Relaxed crystal structures

Ca5ZnO6 (C2/m), relaxed in r2SCAN:
{"group": "C2/m", "cell": {"a": 5.769, "b": 10.009, "c": 5.758, "beta": 109.37}, "sites": [["Ca", "2a", 0, 0, 0], ["Ca", "4g", 0, 0.3361, 0], ["Ca", "4h", 0, 0.1672, 0.5], ["Zn", "2d", 0, 0.5, 0.5], ["O", "4i", 0.2589, 0, 0.7417], ["O", "8j", 0.2444, 0.3381, 0.7465]]}

Ca5ZnO6 (P4/mmm), relaxed in r2SCAN:
{"group": "P4/mmm", "cell": {"a": 3.356, "c": 14.013}, "sites": [["Zn", "1a", 0, 0, 0], ["O", "1c", 0.5, 0.5, 0], ["Ca", "2h", 0.5, 0.5, 0.1556], ["O", "2g", 0, 0, 0.1528], ["Ca", "2g", 0, 0, 0.3279], ["O", "2h", 0.5, 0.5, 0.3289], ["Ca", "1d", 0.5, 0.5, 0.5], ["O", "1b", 0, 0, 0.5]]}

CaGa4O7 (C2/c), relaxed in r2SCAN:
{"group": "C2/c", "cell": {"a": 13.113, "b": 9.119, "c": 5.617, "beta": 104.78}, "sites": [["Ca", "4e", 0, 0.2066, 0.25], ["Ga", "8f", 0.121, 0.4365, 0.7447], ["Ga", "8f", 0.16, 0.0852, 0.8134], ["O", "4e", 0, 0.464, 0.25], ["O", "8f", 0.1136, 0.25, 0.6355], ["O", "8f", 0.1141, 0.0659, 0.0935], ["O", "8f", 0.1929, 0.4384, 0.0801]]}

CaTiO3 (Pnma), relaxed in r2SCANh:
{"group": "Pnma", "cell": {"a": 5.434, "b": 7.607, "c": 5.351}, "sites": [["Ca", "4c", 0.0406, 0.25, 0.4917], ["Ti", "4a", 0, 0, 0], ["O", "4c", 0.4816, 0.25, 0.5753], ["O", "8d", 0.2106, 0.5395, 0.7101]]}

Ca2BiO2(AsO4) (Cmc21), relaxed in r2SCAN:
{"group": "Cmc2_1", "cell": {"a": 8.872, "b": 11.927, "c": 5.553}, "sites": [["Ca", "8b", 0.1973, 0.1061, 0], ["Bi", "4a", 0, 0.4099, 0.0096], ["As", "4a", 0, 0.1821, 0.4561], ["O", "4a", 0, 0.0522, 0.3276], ["O", "4a", 0, 0.1823, 0.7599], ["O", "8b", 0.1523, 0.4977, 0.7498], ["O", "8b", 0.1566, 0.2447, 0.344]]}

CaGe4O9 (C2), relaxed in r2SCAN:
{"group": "C2", "cell": {"a": 7.208, "b": 11.119, "c": 4.715, "beta": 116.13}, "sites": [["Ca", "2a", 0, 0, 0], ["Ge", "2a", 0, 0.6865, 0], ["Ge", "2b", 0, 0.5105, 0.5], ["Ge", "4c", 0.2249, 0.286, 0.3173], ["O", "2a", 0, 0.2295, 0], ["O", "4c", 0.1051, 0.8168, 0.8467], ["O", "4c", 0.1441, 0.5718, 0.8755], ["O", "4c", 0.2017, 0.4211, 0.4918], ["O", "4c", 0.2218, 0.6731, 0.4023]]}

CaGe4O9 (P321), relaxed in r2SCAN:
{"group": "P321", "cell": {"a": 11.145, "c": 4.782}, "sites": [["Ca", "3e", 0.3217, 0, 0], ["Ge", "1a", 0, 0, 0], ["Ge", "2d", "1/3", "2/3", 0.1171], ["Ge", "3f", 0.8194, 0, 0.5], ["Ge", "6g", 0.4944, 0.3452, 0.3885], ["O", "3f", 0.5042, 0, 0.5], ["O", "6g", 0.6106, 0.4324, 0.115], ["O", "6g", 0.1568, 0.0581, 0.7612], ["O", "6g", 0.3252, 0.218, 0.2812], ["O", "6g", 0.508, 0.2508, 0.6646]]}
